Relaxed structures from a DFT study of an adlayer of CH3 on Mo(111)

They can include metastable forms and reference structures, such as a clean host or a free molecule. Learned potentials proposed many of the starting structures, and made any amorphous part.

A slab (C14H42Mo84), relaxed in rev-vdW-DF2 with the first 42 atoms held:
140
Lattice="11.7814 0 0 -5.8907 10.203 0 0 0 27.5" pbc="T T F"
Mo 9.257 0.486 6
Mo 1.683 1.943 6
Mo 5.891 3.401 6
Mo -1.683 4.859 6
Mo 2.525 6.316 6
Mo 6.732 7.774 6
Mo -0.841 9.231 6
Mo 6.732 0.972 6.909
Mo -0.841 2.429 6.909
Mo 3.366 3.887 6.909
Mo 7.574 5.344 6.909
Mo 0 6.802 6.909
Mo 4.208 8.26 6.909
Mo -3.366 9.717 6.909
Mo 0 0 7.818
Mo 4.208 1.458 7.818
Mo 8.415 2.915 7.818
Mo 0.842 4.373 7.818
Mo 5.049 5.83 7.818
Mo -2.525 7.288 7.818
Mo 1.683 8.745 7.818
Mo 9.257 0.486 8.727
Mo 1.683 1.943 8.727
Mo 5.891 3.401 8.727
Mo -1.683 4.859 8.727
Mo 2.525 6.316 8.727
Mo 6.732 7.774 8.727
Mo -0.841 9.231 8.727
Mo 6.732 0.972 9.636
Mo -0.841 2.429 9.636
Mo 3.366 3.887 9.636
Mo 7.574 5.344 9.636
Mo 0 6.802 9.636
Mo 4.208 8.26 9.636
Mo -3.366 9.717 9.636
Mo 0 0 10.545
Mo 4.208 1.458 10.545
Mo 8.415 2.915 10.545
Mo 0.842 4.373 10.545
Mo 5.049 5.83 10.545
Mo -2.525 7.288 10.545
Mo 1.683 8.745 10.545
Mo 6.733 7.787 11.45
Mo 9.256 0.48 11.457
Mo 1.685 1.938 11.468
Mo 5.873 3.394 11.454
Mo -1.665 4.858 11.458
Mo 2.518 6.313 11.473
Mo -0.848 9.234 11.471
Mo 7.578 5.344 12.28
Mo 6.732 0.965 12.355
Mo -0.831 2.411 12.363
Mo 3.343 3.882 12.367
Mo -0.003 6.794 12.373
Mo 4.197 8.239 12.354
Mo -3.375 9.73 12.355
Mo 8.422 2.92 13.239
Mo 4.184 1.461 13.313
Mo 0.852 4.356 13.318
Mo 5.063 5.85 13.255
Mo -2.526 7.283 13.28
Mo 1.672 8.742 13.288
Mo 5.872 10.187 13.305
Mo 5.912 3.393 14.139
Mo 9.226 0.489 14.157
Mo -1.674 4.872 14.152
Mo 2.513 6.302 14.219
Mo 6.705 7.766 14.162
Mo -0.887 9.182 14.172
Mo 1.633 1.924 14.276
Mo 7.587 5.343 14.953
Mo 6.732 1.022 15.058
Mo -0.99 2.432 15.132
Mo 3.565 4.046 15.129
Mo -0.041 6.809 15.136
Mo 4.169 8.209 15.082
Mo -3.411 9.586 15.113
Mo 4.159 1.481 15.816
Mo 1.615 8.798 15.769
H 0.559 1.575 15.883
Mo 8.392 2.957 15.896
Mo 0.83 4.18 16.015
Mo 5.17 5.855 15.968
Mo -2.597 7.23 15.975
Mo 5.786 10.087 15.994
C 2.337 2.657 16.113
C 5.835 0.189 16.982
C -1.284 3.635 17.029
C 3.688 9.195 17.039
H 2.321 2.196 17.127
C 4.634 3.634 17.104
H -0.769 4.662 17.083
H 0.436 6.349 17.099
C -4.085 8.918 17.105
H 4.712 0.066 17.183
H -2.265 4.133 17.219
C 7.595 5.469 17.161
C 1.187 7.202 17.222
H 0.123 9.293 17.161
H 2.662 9.674 17.218
H 5.037 2.584 17.281
H 5.594 4.136 17.342
H 6.573 8.804 17.299
H 4.2 10.171 17.303
H 2.137 6.682 17.363
H -3.887 7.865 17.436
H -3.319 6.022 17.613
H 6.718 5.962 17.636
H 7.665 4.495 17.687
H 6.252 0.711 17.851
H 3.944 3.805 17.939
H 3.837 8.539 17.902
H -3.679 9.521 17.933
C 8.038 2.236 18.002
H -1.045 3.118 17.967
C 0.074 0.747 18.104
C 4.704 6.433 18.102
C -1.735 7.317 18.099
H 8.246 1.169 18.155
C 1.31 4.249 18.207
H 0.847 7.625 18.182
H -1.113 8.213 18.22
H 1.054 1.221 18.251
H 7.005 2.429 18.337
H 3.636 6.6 18.289
H -0.705 1.457 18.402
H 2.328 4.616 18.387
H -1.142 6.448 18.418
H 5.248 7.338 18.42
H 1.205 3.246 18.648
H 8.701 2.785 18.693
H 0.608 4.912 18.737
H 5.016 5.622 18.782
H -2.553 7.416 18.835
H 5.901 10.096 18.799
H 3.287 1.623 19.415
H 3.969 0.005 19.796
C 3.923 1.056 20.108
H 4.933 1.483 20.111
H 3.495 1.119 21.116

A slab (C14H42Mo84), relaxed in rev-vdW-DF2 with the first 42 atoms held:
140
Lattice="11.7814 0 0 -5.8907 10.203 0 0 0 27.5" pbc="T T F"
Mo 9.257 0.486 6
Mo 1.683 1.943 6
Mo 5.891 3.401 6
Mo -1.683 4.859 6
Mo 2.525 6.316 6
Mo 6.732 7.774 6
Mo -0.841 9.231 6
Mo 6.732 0.972 6.909
Mo -0.841 2.429 6.909
Mo 3.366 3.887 6.909
Mo 7.574 5.344 6.909
Mo 0 6.802 6.909
Mo 4.208 8.26 6.909
Mo -3.366 9.717 6.909
Mo 0 0 7.818
Mo 4.208 1.458 7.818
Mo 8.415 2.915 7.818
Mo 0.842 4.373 7.818
Mo 5.049 5.83 7.818
Mo -2.525 7.288 7.818
Mo 1.683 8.745 7.818
Mo 9.257 0.486 8.727
Mo 1.683 1.943 8.727
Mo 5.891 3.401 8.727
Mo -1.683 4.859 8.727
Mo 2.525 6.316 8.727
Mo 6.732 7.774 8.727
Mo -0.841 9.231 8.727
Mo 6.732 0.972 9.636
Mo -0.841 2.429 9.636
Mo 3.366 3.887 9.636
Mo 7.574 5.344 9.636
Mo 0 6.802 9.636
Mo 4.208 8.26 9.636
Mo -3.366 9.717 9.636
Mo 0 0 10.545
Mo 4.208 1.458 10.545
Mo 8.415 2.915 10.545
Mo 0.842 4.373 10.545
Mo 5.049 5.83 10.545
Mo -2.525 7.288 10.545
Mo 1.683 8.745 10.545
Mo 5.883 3.399 11.449
Mo 2.53 6.298 11.449
Mo 9.258 0.483 11.451
Mo 1.689 1.951 11.458
Mo -1.69 4.853 11.465
Mo 6.743 7.776 11.466
Mo -0.855 9.231 11.464
Mo -0.002 6.792 12.332
Mo 4.214 8.244 12.325
Mo 6.736 0.986 12.351
Mo -0.825 2.396 12.36
Mo 3.373 3.859 12.378
Mo 7.535 5.324 12.362
Mo -3.385 9.732 12.374
Mo 1.691 8.737 13.243
Mo 0.011 0.008 13.29
Mo 4.212 1.464 13.286
Mo 8.39 2.911 13.259
Mo 0.831 4.354 13.291
Mo 5.057 5.818 13.28
Mo -2.533 7.266 13.315
Mo 9.258 0.452 14.142
Mo -1.73 4.796 14.143
Mo 2.513 6.356 14.128
Mo -0.851 9.225 14.135
Mo 6.696 7.775 14.213
Mo 1.694 1.919 14.294
Mo 5.856 3.407 14.312
Mo -0.007 6.825 15.04
Mo 4.207 8.228 15.043
Mo 6.8 0.889 15.06
Mo -0.944 2.393 15.107
Mo 3.277 3.957 15.143
Mo -3.364 9.583 15.12
Mo 7.608 5.404 15.169
Mo 0.757 4.416 15.776
Mo 4.258 1.436 15.926
Mo 8.341 2.771 15.893
Mo 4.907 5.874 15.924
Mo -2.457 7.268 15.861
Mo 1.679 8.752 15.948
Mo 5.78 10.182 15.925
H 1.284 1.672 16.169
H 5.623 3.149 16.205
C 2.3 2.341 16.437
C 6.4 4.054 16.428
C 5.893 0.002 16.909
H 3.534 8.34 16.882
H 0.02 9.072 16.999
H 2.775 1.496 17.09
C 2.864 5.059 17.061
C 4.151 9.328 17.067
H -1.13 10.158 17.087
H 3.43 10.165 17.098
H -1.127 2.424 17.151
H 7.006 3.486 17.215
H 5.763 4.568 17.219
H 3.239 6.111 17.178
H 0.391 6.684 17.163
H -3.613 9.822 17.218
H 1.886 2.883 17.302
C -0.501 3.369 17.268
C 8.29 5.701 17.323
C -0.734 6.708 17.262
H 1.794 5.308 17.356
C -3.133 8.812 17.364
H -1.218 4.087 17.677
H 8.846 4.813 17.65
H 6.314 0.387 17.846
H -1.014 5.778 17.757
H -2.915 6.54 17.767
H 3.206 4.484 17.935
H 7.361 5.755 17.892
H -3.922 8.29 17.922
C 8.463 2.088 18.04
C 5.286 6.675 18.02
H 6.094 7.418 18.013
H -0.843 7.519 17.996
C 0.334 0.462 18.085
C 4.646 2.191 18.072
H 0.154 3.047 18.095
H -2.297 9.015 18.053
H 4.429 9.057 18.094
C 1.75 8.261 18.198
H 9.288 1.403 18.272
H 5.709 2.278 18.325
H 4.155 3.132 18.343
H 1.202 1.082 18.361
H 7.546 1.624 18.429
H 4.407 7.132 18.49
H 2.41 7.432 18.497
H 11.231 0.904 18.57
H 8.633 2.997 18.647
H 2.162 9.185 18.635
H -5.411 9.677 18.553
H 4.224 1.406 18.726
H 5.575 5.851 18.697
H 0.781 8.094 18.68

A slab (C14H42Mo84), relaxed in rev-vdW-DF2 with the first 42 atoms held:
140
Lattice="11.7814 0 0 -5.8907 10.203 0 0 0 27.5" pbc="T T F"
Mo 9.257 0.486 6
Mo 1.683 1.943 6
Mo 5.891 3.401 6
Mo -1.683 4.859 6
Mo 2.525 6.316 6
Mo 6.732 7.774 6
Mo -0.841 9.231 6
Mo 6.732 0.972 6.909
Mo -0.841 2.429 6.909
Mo 3.366 3.887 6.909
Mo 7.574 5.344 6.909
Mo 0 6.802 6.909
Mo 4.208 8.26 6.909
Mo -3.366 9.717 6.909
Mo 0 0 7.818
Mo 4.208 1.458 7.818
Mo 8.415 2.915 7.818
Mo 0.842 4.373 7.818
Mo 5.049 5.83 7.818
Mo -2.525 7.288 7.818
Mo 1.683 8.745 7.818
Mo 9.257 0.486 8.727
Mo 1.683 1.943 8.727
Mo 5.891 3.401 8.727
Mo -1.683 4.859 8.727
Mo 2.525 6.316 8.727
Mo 6.732 7.774 8.727
Mo -0.841 9.231 8.727
Mo 6.732 0.972 9.636
Mo -0.841 2.429 9.636
Mo 3.366 3.887 9.636
Mo 7.574 5.344 9.636
Mo 0 6.802 9.636
Mo 4.208 8.26 9.636
Mo -3.366 9.717 9.636
Mo 0 0 10.545
Mo 4.208 1.458 10.545
Mo 8.415 2.915 10.545
Mo 0.842 4.373 10.545
Mo 5.049 5.83 10.545
Mo -2.525 7.288 10.545
Mo 1.683 8.745 10.545
Mo 9.259 0.484 11.452
Mo 1.689 1.951 11.468
Mo 5.878 3.403 11.453
Mo -1.687 4.852 11.461
Mo 2.529 6.296 11.453
Mo 6.743 7.775 11.464
Mo -0.851 9.231 11.461
Mo 6.734 0.991 12.348
Mo -0.005 6.794 12.332
Mo 4.217 8.243 12.334
Mo -0.823 2.402 12.364
Mo 3.364 3.858 12.386
Mo 7.534 5.323 12.361
Mo -3.38 9.732 12.371
Mo 1.692 8.735 13.246
Mo 4.207 1.466 13.283
Mo 8.395 2.916 13.255
Mo 0.831 4.346 13.312
Mo 5.052 5.826 13.285
Mo -2.53 7.271 13.294
Mo -5.877 10.2 13.286
Mo 9.262 0.463 14.124
Mo -1.731 4.793 14.135
Mo 2.505 6.349 14.138
Mo -0.851 9.229 14.127
Mo 6.716 7.777 14.211
Mo 1.696 1.876 14.298
Mo 5.847 3.409 14.317
Mo 6.809 0.913 15.042
Mo 0.005 6.796 15.014
Mo -0.932 2.421 15.11
Mo 3.261 3.947 15.145
Mo 4.18 8.239 15.078
Mo -3.325 9.596 15.125
Mo 7.601 5.398 15.161
Mo -2.508 7.27 15.812
Mo 4.266 1.447 15.931
Mo 8.345 2.794 15.892
Mo 0.714 4.459 15.856
Mo 4.903 5.91 15.904
Mo 1.692 8.758 15.935
Mo 5.818 10.135 15.873
H 1.315 1.763 16.243
H 5.578 3.215 16.229
C 6.396 4.07 16.447
C 2.29 2.393 16.484
C 5.91 0.026 16.889
C 3.816 9.426 16.93
H 10.166 0.27 16.997
C 2.966 5.066 17.05
H -0.474 7.116 17.026
H 0.047 9.091 16.978
H 2.804 1.521 17.085
H 2.807 9.943 17.063
H -1.107 10.174 17.088
H -0.837 2.173 17.192
H 6.991 3.47 17.217
H 5.801 4.621 17.24
C -0.284 5.997 17.186
H 3.325 6.134 17.161
C -0.502 3.245 17.307
H 1.912 5.325 17.34
C 8.317 5.727 17.348
H -3.269 9.835 17.331
H 1.973 2.92 17.395
C -2.987 8.756 17.394
H -1.218 5.534 17.478
H 8.768 4.767 17.632
H 6.33 0.408 17.827
H -1.335 3.754 17.794
H -2.8 6.474 17.829
H 3.331 4.499 17.921
H 7.389 5.849 17.909
H 6.137 7.483 17.948
H 4.033 8.956 17.897
C 0.407 0.271 18.044
C 8.462 2.094 18.04
C 5.295 6.784 17.966
H -3.796 8.311 17.985
H -2.067 8.754 18.008
C 4.653 2.166 18.094
H 0.272 3.098 18.083
H 0.346 6.07 18.084
C 1.628 8.142 18.153
H 9.354 1.5 18.276
H 5.715 2.294 18.33
H 1.35 0.746 18.354
H 7.594 1.515 18.386
H 4.126 3.08 18.39
H 2.278 7.285 18.381
H 4.431 7.289 18.415
H 6.314 9.428 18.399
H -0.4 0.766 18.607
H 0.633 7.936 18.572
H 4.275 1.353 18.741
H 8.508 2.988 18.689
H 5.538 5.958 18.66
H 2.013 9.007 18.717

A slab (C18H54Mo84), relaxed in rev-vdW-DF2 with the first 42 atoms held:
156
Lattice="11.7814 0 0 -5.8907 10.203 0 0 0 27.5" pbc="T T F"
Mo 9.257 0.486 6
Mo 1.683 1.943 6
Mo 5.891 3.401 6
Mo -1.683 4.859 6
Mo 2.525 6.316 6
Mo 6.732 7.774 6
Mo -0.841 9.231 6
Mo 6.732 0.972 6.909
Mo -0.841 2.429 6.909
Mo 3.366 3.887 6.909
Mo 7.574 5.344 6.909
Mo 0 6.802 6.909
Mo 4.208 8.26 6.909
Mo -3.366 9.717 6.909
Mo 0 0 7.818
Mo 4.208 1.458 7.818
Mo 8.415 2.915 7.818
Mo 0.842 4.373 7.818
Mo 5.049 5.83 7.818
Mo -2.525 7.288 7.818
Mo 1.683 8.745 7.818
Mo 9.257 0.486 8.727
Mo 1.683 1.943 8.727
Mo 5.891 3.401 8.727
Mo -1.683 4.859 8.727
Mo 2.525 6.316 8.727
Mo 6.732 7.774 8.727
Mo -0.841 9.231 8.727
Mo 6.732 0.972 9.636
Mo -0.841 2.429 9.636
Mo 3.366 3.887 9.636
Mo 7.574 5.344 9.636
Mo 0 6.802 9.636
Mo 4.208 8.26 9.636
Mo -3.366 9.717 9.636
Mo 0 0 10.545
Mo 4.208 1.458 10.545
Mo 8.415 2.915 10.545
Mo 0.842 4.373 10.545
Mo 5.049 5.83 10.545
Mo -2.525 7.288 10.545
Mo 1.683 8.745 10.545
Mo 1.671 1.948 11.439
Mo -0.849 9.229 11.447
Mo 9.267 0.481 11.466
Mo 5.897 3.391 11.46
Mo -1.686 4.853 11.463
Mo 2.51 6.32 11.468
Mo 6.738 7.786 11.475
Mo 6.741 0.945 12.342
Mo 7.582 5.328 12.344
Mo -3.355 9.73 12.35
Mo -0.836 2.428 12.383
Mo 3.349 3.886 12.357
Mo -0.029 6.799 12.372
Mo 4.209 8.268 12.352
Mo 5.044 5.821 13.229
Mo 1.689 8.761 13.246
Mo 4.203 1.474 13.267
Mo 8.417 2.888 13.284
Mo 0.85 4.411 13.298
Mo -2.537 7.28 13.302
Mo -5.866 10.193 13.321
Mo 5.858 3.392 14.125
Mo 1.715 1.975 14.19
Mo 2.522 6.317 14.162
Mo 6.716 7.747 14.173
Mo -0.854 9.246 14.241
Mo 9.299 0.487 14.304
Mo -1.707 4.876 14.279
Mo -0.82 2.459 14.988
Mo 7.524 5.253 15.017
Mo 6.709 1.108 15.072
Mo 3.386 4.021 15.145
Mo 0.05 6.793 15.101
Mo 4.278 8.139 15.082
Mo -3.402 9.656 15.076
H -1.175 8.11 15.736
H -1.944 3.776 15.797
H 3.207 9.474 15.824
H 7.35 6.946 15.863
Mo 1.559 8.773 15.904
H 1.51 2.243 16.008
Mo 4.99 5.688 15.955
Mo 4.273 1.472 16.136
Mo 8.245 2.92 16.097
C 2.058 1.198 16.189
Mo 0.784 4.571 16.226
C -1.236 5.599 16.246
C -0.328 9.878 16.172
Mo -5.803 10.07 16.163
C 9.81 1.179 16.277
Mo -2.605 7.194 16.34
H -0.114 3.058 16.609
H 10.647 1.793 16.793
H 5.763 3.986 16.893
H 2.319 7.315 16.937
H 4.307 7.615 16.932
H -1.226 9.953 16.907
H 3.506 3.34 16.97
C 6.792 4.4 17.005
H 6.828 5.534 16.981
C 1.334 6.719 16.963
H 0.221 9.325 17.042
H 9.427 0.651 17.145
H 2.018 5.822 17.101
C -3.793 9.062 17.122
C 6.593 1.74 17.186
H -1.412 5.119 17.212
H 1.892 1.217 17.265
C 2.458 3.771 17.349
C 4.987 8.518 17.281
H 5.674 2.275 17.537
H -3.793 7.999 17.569
H -4.792 9.274 17.611
H 7.377 2.402 17.709
H 6.701 0.868 17.828
H 2.061 2.873 17.825
H 5.767 7.937 17.784
H -3.16 9.663 17.781
H 0.852 6.888 17.928
H -0.391 8.216 17.957
H 7.013 4.335 18.076
H 4.332 8.929 18.051
H -1.7 3.382 18.238
H 2.813 4.402 18.16
C 4.525 5.726 18.172
C -1.364 7.785 18.167
C 2.049 9.238 18.156
C 9.062 2.99 18.28
C -0.01 0.665 18.364
C 3.977 1.364 18.439
H 0.262 1.73 18.4
C -3.503 6.419 18.395
H 2.604 10.162 18.373
C 0.338 4.533 18.519
H 3.58 6.2 18.484
H 7.19 6.322 18.475
H 4.572 4.718 18.608
H -3.046 5.442 18.57
H 2.6 8.402 18.607
H 9.126 1.989 18.73
H 5.332 6.292 18.662
H 1.116 9.306 18.745
H 10.764 0.571 18.791
H 2.963 1.117 18.786
H -0.613 5.004 18.799
H -1.181 6.919 18.811
H -1.929 8.518 18.759
H 4.669 0.631 18.884
H 4.225 2.343 18.885
H 0.335 3.515 18.931
H 8.497 3.61 18.993
H 1.128 5.095 19.037
H 0.671 0.14 19.054
H -3.213 7.076 19.222

A slab (C18H54Mo84), relaxed in rev-vdW-DF2 with the first 42 atoms held:
156
Lattice="11.7814 0 0 -5.8907 10.203 0 0 0 27.5" pbc="T T F"
Mo 9.257 0.486 6
Mo 1.683 1.943 6
Mo 5.891 3.401 6
Mo -1.683 4.859 6
Mo 2.525 6.316 6
Mo 6.732 7.774 6
Mo -0.841 9.231 6
Mo 6.732 0.972 6.909
Mo -0.841 2.429 6.909
Mo 3.366 3.887 6.909
Mo 7.574 5.344 6.909
Mo 0 6.802 6.909
Mo 4.208 8.26 6.909
Mo -3.366 9.717 6.909
Mo 0 0 7.818
Mo 4.208 1.458 7.818
Mo 8.415 2.915 7.818
Mo 0.842 4.373 7.818
Mo 5.049 5.83 7.818
Mo -2.525 7.288 7.818
Mo 1.683 8.745 7.818
Mo 9.257 0.486 8.727
Mo 1.683 1.943 8.727
Mo 5.891 3.401 8.727
Mo -1.683 4.859 8.727
Mo 2.525 6.316 8.727
Mo 6.732 7.774 8.727
Mo -0.841 9.231 8.727
Mo 6.732 0.972 9.636
Mo -0.841 2.429 9.636
Mo 3.366 3.887 9.636
Mo 7.574 5.344 9.636
Mo 0 6.802 9.636
Mo 4.208 8.26 9.636
Mo -3.366 9.717 9.636
Mo 0 0 10.545
Mo 4.208 1.458 10.545
Mo 8.415 2.915 10.545
Mo 0.842 4.373 10.545
Mo 5.049 5.83 10.545
Mo -2.525 7.288 10.545
Mo 1.683 8.745 10.545
Mo 1.695 1.941 11.444
Mo 9.27 0.483 11.454
Mo 5.901 3.393 11.473
Mo -1.704 4.863 11.485
Mo 2.534 6.321 11.458
Mo 6.735 7.768 11.454
Mo -0.868 9.242 11.476
Mo -0.827 2.421 12.31
Mo -0.003 6.804 12.33
Mo 6.766 0.957 12.355
Mo 3.367 3.856 12.352
Mo 7.583 5.366 12.389
Mo 4.202 8.274 12.374
Mo -3.386 9.707 12.359
Mo 0.843 4.408 13.222
Mo 5.061 5.813 13.243
Mo 1.64 8.76 13.237
Mo 0.014 0.002 13.28
Mo 4.216 1.467 13.313
Mo 8.414 2.888 13.283
Mo -2.549 7.286 13.324
Mo 5.924 3.349 14.139
Mo 2.512 6.312 14.12
Mo 1.685 1.942 14.228
Mo -1.682 4.862 14.182
Mo -0.835 9.216 14.193
Mo 9.277 0.512 14.263
Mo 6.689 7.754 14.255
Mo -0.826 2.46 14.949
Mo 4.079 8.195 14.993
Mo 6.685 0.92 15.123
Mo 3.47 3.95 15.062
Mo 7.613 5.21 15.133
Mo -0.04 6.892 15.125
Mo -3.277 9.695 15.089
H 1.456 0.845 15.768
H -0.621 5.228 15.775
Mo 0.999 4.378 15.869
H 6.735 6.603 15.922
Mo 1.718 8.637 15.932
Mo 5.087 5.751 16.042
H 9.571 0.273 16.132
Mo 4.221 1.438 16.134
C 2.275 2.613 16.166
C -4.689 8.525 16.162
Mo 5.844 10.198 16.213
Mo 8.607 2.934 16.272
Mo -2.628 7.316 16.29
C 8.434 0.573 16.37
H 4.514 7.313 16.544
H 6.605 2.926 16.746
H 5.392 3.909 16.719
C 6.537 4.068 16.756
C -2.83 5.058 16.844
H 2.495 1.825 16.942
C 3.026 5.116 16.942
C -1.082 2.154 17.016
H 1.564 3.018 17.001
H -1.759 4.963 17.026
H 2.048 5.699 16.959
H 0.35 7.025 16.963
C 6.061 0.525 17.231
H 8.513 1.325 17.248
H 3.533 6.097 17.193
H 7.049 8.086 17.171
C -2.519 9.73 17.154
H 2.445 9.985 17.192
C -0.778 7.126 17.329
H 10.634 1.103 17.428
H -0.28 2.653 17.549
H -1.659 9.154 17.486
H 0.196 9.65 17.48
H 3.956 8.607 17.592
H 3.536 0.542 17.675
H 9.852 2.575 17.689
H 5.159 0.88 17.787
H 6.809 4.404 17.755
H 8.422 5.148 17.794
H -3.364 9.519 17.8
H 6.78 1.024 17.889
H 3.094 4.538 17.866
C 4.761 9.263 17.92
H -0.804 6.277 18.012
H -0.632 8.008 17.96
C 0.5 4.446 18.177
C 1.969 8.086 18.19
C 0.866 0.562 18.305
H 1.703 1.274 18.307
C 5.375 6.079 18.271
C 4.158 2.358 18.402
H -0.569 4.406 18.431
H 2.761 7.354 18.392
H 4.994 3.06 18.5
H 6.43 6.296 18.469
H 5.466 8.65 18.487
H 3.218 2.879 18.614
H 0.922 5.367 18.6
C -3.029 7.334 18.593
H 1.054 7.676 18.633
H 4.309 9.966 18.642
C 8.32 2.717 18.663
H 0.978 3.62 18.736
H 5.119 5.118 18.743
H 4.764 6.851 18.751
H 2.218 8.969 18.803
H 0.091 1.019 18.936
H 7.247 2.795 18.875
H -4.073 7.561 18.86
H -4.696 9.873 18.856
H 8.824 3.579 19.126
H -2.775 6.369 19.051
H -2.41 8.097 19.087
H 4.277 1.603 19.201
H 8.702 1.806 19.159

A slab (C18H54Mo84), relaxed in rev-vdW-DF2 with the first 42 atoms held:
156
Lattice="11.7814 0 0 -5.8907 10.203 0 0 0 27.5" pbc="T T F"
Mo 9.257 0.486 6
Mo 1.683 1.943 6
Mo 5.891 3.401 6
Mo -1.683 4.859 6
Mo 2.525 6.316 6
Mo 6.732 7.774 6
Mo -0.841 9.231 6
Mo 6.732 0.972 6.909
Mo -0.841 2.429 6.909
Mo 3.366 3.887 6.909
Mo 7.574 5.344 6.909
Mo 0 6.802 6.909
Mo 4.208 8.26 6.909
Mo -3.366 9.717 6.909
Mo 0 0 7.818
Mo 4.208 1.458 7.818
Mo 8.415 2.915 7.818
Mo 0.842 4.373 7.818
Mo 5.049 5.83 7.818
Mo -2.525 7.288 7.818
Mo 1.683 8.745 7.818
Mo 9.257 0.486 8.727
Mo 1.683 1.943 8.727
Mo 5.891 3.401 8.727
Mo -1.683 4.859 8.727
Mo 2.525 6.316 8.727
Mo 6.732 7.774 8.727
Mo -0.841 9.231 8.727
Mo 6.732 0.972 9.636
Mo -0.841 2.429 9.636
Mo 3.366 3.887 9.636
Mo 7.574 5.344 9.636
Mo 0 6.802 9.636
Mo 4.208 8.26 9.636
Mo -3.366 9.717 9.636
Mo 0 0 10.545
Mo 4.208 1.458 10.545
Mo 8.415 2.915 10.545
Mo 0.842 4.373 10.545
Mo 5.049 5.83 10.545
Mo -2.525 7.288 10.545
Mo 1.683 8.745 10.545
Mo 1.692 1.932 11.439
Mo 9.271 0.481 11.467
Mo 5.894 3.394 11.48
Mo -1.698 4.857 11.464
Mo 2.529 6.325 11.453
Mo 6.739 7.76 11.452
Mo -0.855 9.235 11.483
Mo -0.835 2.422 12.314
Mo -0.019 6.795 12.308
Mo 6.759 0.957 12.36
Mo 3.373 3.864 12.351
Mo 7.587 5.352 12.374
Mo 4.204 8.267 12.383
Mo -3.384 9.711 12.367
Mo 0.852 4.384 13.207
Mo 4.191 1.447 13.326
Mo 8.407 2.882 13.293
Mo 5.049 5.831 13.256
Mo -2.554 7.263 13.348
Mo 1.69 8.767 13.283
Mo -5.873 10.171 13.291
Mo 2.519 6.317 14.114
Mo 1.694 1.96 14.21
Mo 5.906 3.374 14.158
Mo 6.68 7.739 14.23
Mo -0.837 9.235 14.188
Mo 9.265 0.509 14.286
Mo -1.67 4.834 14.259
Mo -0.802 2.417 14.937
Mo 7.546 5.216 15.038
Mo 0.031 6.827 14.956
Mo 6.644 0.914 15.145
Mo 3.433 3.939 15.09
Mo 4.117 8.181 15.135
Mo -3.292 9.637 15.128
H 1.466 0.785 15.678
Mo 0.939 4.4 15.825
Mo 5 5.77 15.94
Mo 4.158 1.51 16.131
H 6.407 7.392 16.116
Mo 1.542 8.618 16.07
Mo 5.813 10.172 16.119
H 9.482 0.247 16.158
C 2.175 2.604 16.216
Mo 8.632 2.836 16.221
H -1.366 5.31 16.177
Mo -2.306 7.522 16.277
C -4.542 8.251 16.311
C 8.365 0.543 16.393
C -2.466 4.942 16.43
H -3.235 5.803 16.71
H 0.721 6.859 16.723
H 6.757 3.061 16.762
C 6.664 4.215 16.797
H 2.248 1.724 16.899
H 5.551 4.059 16.939
C -1.073 2.037 17.001
C 3.014 5.162 16.958
H 1.978 5.612 17.026
H 1.592 3.142 17.063
H 3.443 6.207 17.091
C -0.358 7.374 17.106
H -4.024 7.609 17.127
H 3.8 8.197 17.083
H -5.017 8.832 17.165
C -2.532 9.74 17.221
C 6.005 0.81 17.273
H 8.435 1.327 17.26
H 2.34 9.999 17.25
H 10.66 0.996 17.432
H -0.084 8.411 17.389
C 4.604 8.957 17.416
H -0.276 2.558 17.53
H -2.266 4.659 17.473
H -1.708 9.085 17.58
H 3.689 0.505 17.716
H 9.844 2.429 17.672
H 7.065 4.577 17.747
H 5.148 1.403 17.755
H 0.045 10.029 17.76
H 6.747 1.361 17.86
H 3.151 4.643 17.912
H -3.359 9.57 17.905
H -0.313 6.803 18.041
C 0.35 4.521 18.127
H 5.234 8.367 18.077
H 4.003 9.588 18.078
C 5.357 6.161 18.202
H -0.727 4.604 18.325
C 0.665 0.311 18.381
H 6.342 6.597 18.425
C 1.951 8.307 18.423
H 1.421 1.106 18.469
C 3.946 2.44 18.451
H 2.93 2.82 18.602
H 4.666 3.258 18.588
H 0.839 5.379 18.615
C -2.669 7.128 18.562
H 2.54 7.391 18.59
C 8.41 2.814 18.673
H 0.696 3.647 18.71
H 5.318 5.178 18.696
H 4.59 6.768 18.698
H -2.393 6.1 18.841
H 7.345 2.934 18.908
H 2.48 9.116 18.949
H -4.837 9.62 18.897
H -0.201 0.625 18.983
H -3.684 7.307 18.959
H 1.003 8.176 18.963
H 8.944 3.686 19.088
H -2.003 7.803 19.122
H 8.781 1.924 19.214
H 4.134 1.703 19.253
